Relaxed structures: Pd(111) on LiGaO2(010) (β-NaFeO2 structure)

The metal film is strained to fit the substrate, and the learned potential PET-MAD placed it. DFT then relaxed the substrate's upper half and the film's two nearest planes, with the rest of the film rigid.

The substrate's slab alone (24 Ga, 24 Li and 48 O atoms), relaxed in r2SCAN+rVV10:
96
Lattice="4.9863 5.373 0 -9.9726 5.373 0 0 0 31.2975" pbc="T T F"
O -4.338 4.988 5.5
O 0.648 4.988 5.5
O -4.338 10.361 5.5
Li -7.501 4.929 5.558
Li -2.515 4.929 5.558
Li 2.471 4.929 5.558
O -1.803 3.109 5.654
O -6.789 8.482 5.654
O -1.803 8.482 5.654
Ga -5.042 3.453 5.855
Ga -0.056 3.453 5.855
Ga -5.042 8.826 5.855
Li 0.06 0.525 7.061
Ga -2.461 2.236 7.132
O -4.309 2.325 7.083
O 0.677 2.325 7.083
Li -4.926 5.898 7.061
Li 0.06 5.898 7.061
Ga -7.447 7.609 7.132
Ga -2.461 7.609 7.132
O -4.309 7.698 7.083
O -6.891 5.863 7.204
O -1.905 5.863 7.204
O 3.082 5.863 7.204
O -1.908 3.174 8.642
O -6.894 8.547 8.642
O -1.908 8.547 8.642
Ga -7.452 4.931 8.702
Ga -2.466 4.931 8.702
Ga 2.52 4.931 8.702
Li -4.935 3.132 8.771
Li 0.051 3.132 8.771
O -4.317 5.002 8.779
O 0.669 5.002 8.779
Li -4.935 8.505 8.771
O -4.317 10.375 8.779
O -6.808 5.753 10.229
O -1.821 5.753 10.229
O 3.165 5.753 10.229
Ga 0.029 0.447 10.305
Li -2.443 2.248 10.294
Ga -4.957 5.82 10.305
Ga 0.029 5.82 10.305
Li -7.429 7.621 10.294
Li -2.443 7.621 10.294
O 0.58 2.203 10.372
O -4.407 7.576 10.372
O 0.58 7.576 10.372
O -4.407 4.89 11.807
O 0.58 4.89 11.807
O -4.407 10.263 11.807
Ga -4.957 3.134 11.875
Ga 0.029 3.134 11.875
Li -7.429 4.934 11.886
Li -2.443 4.934 11.886
Li 2.543 4.934 11.886
Ga -4.957 8.507 11.875
O -1.821 3.066 11.95
O -6.808 8.439 11.95
O -1.821 8.439 11.95
Li 0.051 0.445 13.408
O 0.668 2.315 13.4
Li -4.935 5.818 13.408
Li 0.051 5.818 13.408
O -4.318 7.688 13.4
O 0.668 7.688 13.4
Ga -2.466 2.244 13.478
O -6.895 5.86 13.537
O -1.908 5.86 13.537
O 3.078 5.86 13.537
Ga -7.452 7.617 13.478
Ga -2.466 7.617 13.478
O -1.905 3.176 14.975
Ga -7.447 4.923 15.047
Ga -2.461 4.923 15.047
Ga 2.526 4.923 15.047
O -6.892 8.549 14.975
O -1.906 8.549 14.975
Li -4.926 3.211 15.119
Li 0.06 3.211 15.119
O -9.296 5.012 15.095
O -4.31 5.012 15.095
O 0.677 5.012 15.095
Li -4.926 8.584 15.119
Ga -0.056 0.766 16.323
Ga -5.042 6.139 16.323
Ga -0.055 6.139 16.323
O -6.789 5.795 16.523
O -1.803 5.795 16.523
O 3.183 5.795 16.523
Li -2.515 2.242 16.621
Li -7.502 7.615 16.621
Li -2.515 7.615 16.621
O 0.647 2.301 16.679
O -4.339 7.674 16.679
O 0.647 7.674 16.679

The strained film alone (52 Pd atoms), relaxed in r2SCAN+rVV10:
52
Lattice="4.9863 5.373 0 -9.9726 5.373 0 0 0 31.2975" pbc="T T F"
Pd 0.268 1.531 18.823
Pd -3.952 3.184 18.823
Pd -1.267 3.598 18.823
Pd 1.418 4.011 18.823
Pd 4.103 4.424 18.823
Pd -8.171 4.838 18.823
Pd -5.486 5.251 18.823
Pd -2.801 5.664 18.823
Pd -0.116 6.078 18.823
Pd 2.569 6.491 18.823
Pd -7.02 7.317 18.823
Pd -4.335 7.731 18.823
Pd -1.65 8.144 18.823
Pd -1.243 2.023 21.155
Pd 1.442 2.436 21.155
Pd -5.462 3.676 21.155
Pd -2.777 4.089 21.155
Pd -0.092 4.503 21.155
Pd 2.593 4.916 21.155
Pd -9.682 5.329 21.155
Pd -6.997 5.743 21.155
Pd -4.312 6.156 21.155
Pd -1.627 6.569 21.155
Pd 1.058 6.983 21.155
Pd -5.846 8.222 21.155
Pd -3.161 8.636 21.155
Pd -2.727 2.534 23.465
Pd -0.042 2.948 23.465
Pd 2.643 3.361 23.465
Pd -6.946 4.187 23.465
Pd -4.261 4.601 23.465
Pd -1.576 5.014 23.465
Pd 1.109 5.427 23.465
Pd 3.794 5.841 23.465
Pd -8.48 6.254 23.465
Pd -5.795 6.667 23.465
Pd -3.11 7.081 23.465
Pd -0.425 7.494 23.465
Pd -4.644 9.147 23.465
Pd 0.086 1.432 25.712
Pd -4.133 3.085 25.712
Pd -1.448 3.499 25.712
Pd 1.237 3.912 25.712
Pd 3.922 4.325 25.712
Pd -8.352 4.738 25.712
Pd -5.667 5.152 25.712
Pd -2.982 5.565 25.712
Pd -0.297 5.978 25.712
Pd 2.388 6.392 25.712
Pd -7.202 7.218 25.712
Pd -4.517 7.632 25.712
Pd -1.832 8.045 25.712
